Relaxed structures from a DFT study of AlCl3 adsorbed on bare In0.5Ga0.5As(110)

They can include metastable forms and reference structures, such as a clean host or a free molecule. Learned potentials proposed many of the starting structures, and made any amorphous part.

A slab (AlAs30Cl3Ga15In15), relaxed in r2SCAN+rVV10 with the first 24 atoms held:
64
Lattice="10.1604 0 0 -0.0606 14.3474 0 0 0 30" pbc="T T F"
As 9.29 2.441 5
As 2.495 7.223 5.001
As 5.863 12.005 5.002
As 2.868 0.101 5.187
As 6.235 4.884 5.186
As 9.6 9.665 5.185
In 0.324 0.246 5.726
In 3.692 5.027 5.726
In 7.057 9.808 5.729
Ga 7.025 2.679 5.833
Ga 0.23 7.46 5.834
Ga 3.598 12.243 5.835
As 5.894 1.146 7.337
In 0.028 3.471 7.277
As 9.26 5.927 7.338
In 3.393 8.253 7.279
As 2.467 10.711 7.339
In 6.761 13.036 7.279
Ga 3.418 1.101 7.382
Ga 6.785 5.884 7.382
Ga -0.008 10.668 7.379
As 2.648 3.445 7.492
As 6.013 8.226 7.495
As 9.381 13.01 7.493
As 5.928 4.777 9.445
As 9.293 9.554 9.435
As 2.502 14.321 9.437
In 6.834 2.323 9.48
As 9.459 2.252 9.51
Ga 3.447 4.701 9.478
In 0.057 7.102 9.479
As 2.68 7.059 9.536
Ga 6.81 9.455 9.501
As 6.048 11.831 9.54
In 3.419 11.858 9.497
Ga 0.023 14.242 9.486
Ga 0.122 3.538 11.447
As 2.571 3.549 11.471
As 5.897 8.29 11.493
As 9.273 13.054 11.471
As 6.054 1.005 11.618
As 9.431 5.829 11.608
Ga 3.428 8.207 11.621
As 2.637 10.565 11.637
Ga 6.802 12.999 11.609
In 3.423 1.076 11.683
In 6.801 5.828 11.724
In 0.005 10.572 11.725
Ga 3.714 12.132 13.136
Ga 6.945 2.631 13.158
In 0.393 0.104 13.261
Ga 0.301 7.245 13.33
In 7.045 9.789 13.272
In 3.547 4.975 13.425
As 9.379 2.45 13.498
As 2.69 7.396 13.801
As 6.052 12.148 13.795
As 6.096 4.678 14.022
As 9.503 9.405 13.997
As 2.785 14.215 13.997
Cl 2.256 3.555 15.385
Al 0.062 3.7 15.428
Cl 9.706 5.829 15.361
Cl 9.493 2.85 17.202

A slab (AlAs30Cl3Ga15In15), relaxed in r2SCAN+rVV10 with the first 24 atoms held:
64
Lattice="10.1604 0 0 -0.0606 14.3474 0 0 0 30" pbc="T T F"
As 9.29 2.441 5
As 2.495 7.223 5.001
As 5.863 12.005 5.002
As 2.868 0.101 5.187
As 6.235 4.884 5.186
As 9.6 9.665 5.185
In 0.324 0.246 5.726
In 3.692 5.027 5.726
In 7.057 9.808 5.729
Ga 7.025 2.679 5.833
Ga 0.23 7.46 5.834
Ga 3.598 12.243 5.835
As 5.894 1.146 7.337
In 0.028 3.471 7.277
As 9.26 5.927 7.338
In 3.393 8.253 7.279
As 2.467 10.711 7.339
In 6.761 13.036 7.279
Ga 3.418 1.101 7.382
Ga 6.785 5.884 7.382
Ga -0.008 10.668 7.379
As 2.648 3.445 7.492
As 6.013 8.226 7.495
As 9.381 13.01 7.493
As 5.909 4.733 9.403
As 9.284 9.551 9.427
As 2.506 14.332 9.445
In 6.863 2.288 9.486
As 9.485 2.277 9.542
Ga 3.426 4.701 9.484
In 0.063 7.104 9.475
As 2.684 7.063 9.548
Ga 6.796 9.476 9.492
As 6.047 11.842 9.536
In 3.424 11.863 9.495
Ga 0.015 14.254 9.49
As 2.549 3.52 11.493
In 6.85 5.919 11.54
As 5.889 8.34 11.489
As 9.267 13.073 11.465
As 6.08 0.985 11.633
Ga 0.069 3.477 11.595
As 9.458 5.825 11.609
Ga 3.418 8.232 11.633
As 2.633 10.578 11.635
Ga 6.805 12.964 11.629
In 3.446 1.05 11.716
In 0.001 10.612 11.689
Ga 7.251 2.463 13.132
In 0.33 0.203 13.236
Ga 3.716 12.133 13.152
In 3.522 5.116 13.282
Ga 0.189 7.327 13.331
In 7.005 9.696 13.415
As 6.069 4.54 13.696
As 9.544 2.571 13.812
As 6.046 12.112 13.814
As 2.607 7.435 13.855
As 9.53 9.516 13.965
As 2.731 14.195 13.981
Cl 9.267 6.046 15.33
Cl 6.172 7.87 15.38
Al 7.08 5.877 15.501
Cl 6.639 5.014 17.363

A slab (AlAs30Cl3Ga15In15), relaxed in r2SCAN+rVV10 with the first 24 atoms held:
64
Lattice="10.1604 0 0 -0.0606 14.3474 0 0 0 30" pbc="T T F"
As 9.29 2.441 5
As 2.495 7.223 5.001
As 5.863 12.005 5.002
As 2.868 0.101 5.187
As 6.235 4.884 5.186
As 9.6 9.665 5.185
In 0.324 0.246 5.726
In 3.692 5.027 5.726
In 7.057 9.808 5.729
Ga 7.025 2.679 5.833
Ga 0.23 7.46 5.834
Ga 3.598 12.243 5.835
As 5.894 1.146 7.337
In 0.028 3.471 7.277
As 9.26 5.927 7.338
In 3.393 8.253 7.279
As 2.467 10.711 7.339
In 6.761 13.036 7.279
Ga 3.418 1.101 7.382
Ga 6.785 5.884 7.382
Ga -0.008 10.668 7.379
As 2.648 3.445 7.492
As 6.013 8.226 7.495
As 9.381 13.01 7.493
As 5.932 4.766 9.445
As 9.275 9.516 9.399
As 2.489 14.332 9.428
In 6.85 2.298 9.493
As 9.473 2.275 9.533
Ga 3.441 4.688 9.489
In 0.067 7.07 9.487
As 2.689 7.059 9.543
Ga 6.792 9.483 9.485
As 6.05 11.845 9.548
In 3.43 11.886 9.476
Ga 0.001 14.258 9.492
As 2.531 3.507 11.464
As 5.911 8.302 11.493
In 0.053 10.702 11.536
As 9.253 13.123 11.487
As 6.058 1.013 11.634
Ga 0.069 3.396 11.627
As 9.443 5.764 11.63
Ga 3.431 8.258 11.597
As 2.66 10.607 11.609
Ga 6.781 13.014 11.634
In 3.426 1.047 11.689
In 6.809 5.833 11.716
Ga 0.45 7.243 13.129
Ga 7.139 2.568 13.152
In 3.692 4.985 13.236
In 6.883 9.899 13.283
Ga 3.549 12.108 13.332
In 0.267 0.128 13.418
As 9.431 9.32 13.688
As 9.47 2.546 13.813
As 2.741 7.351 13.813
As 5.968 12.218 13.855
As 6.154 4.63 13.981
As 2.733 14.297 13.965
Cl 2.468 10.827 15.33
Cl 9.532 12.641 15.375
Al 0.282 10.65 15.496
Cl 10.001 9.768 17.349
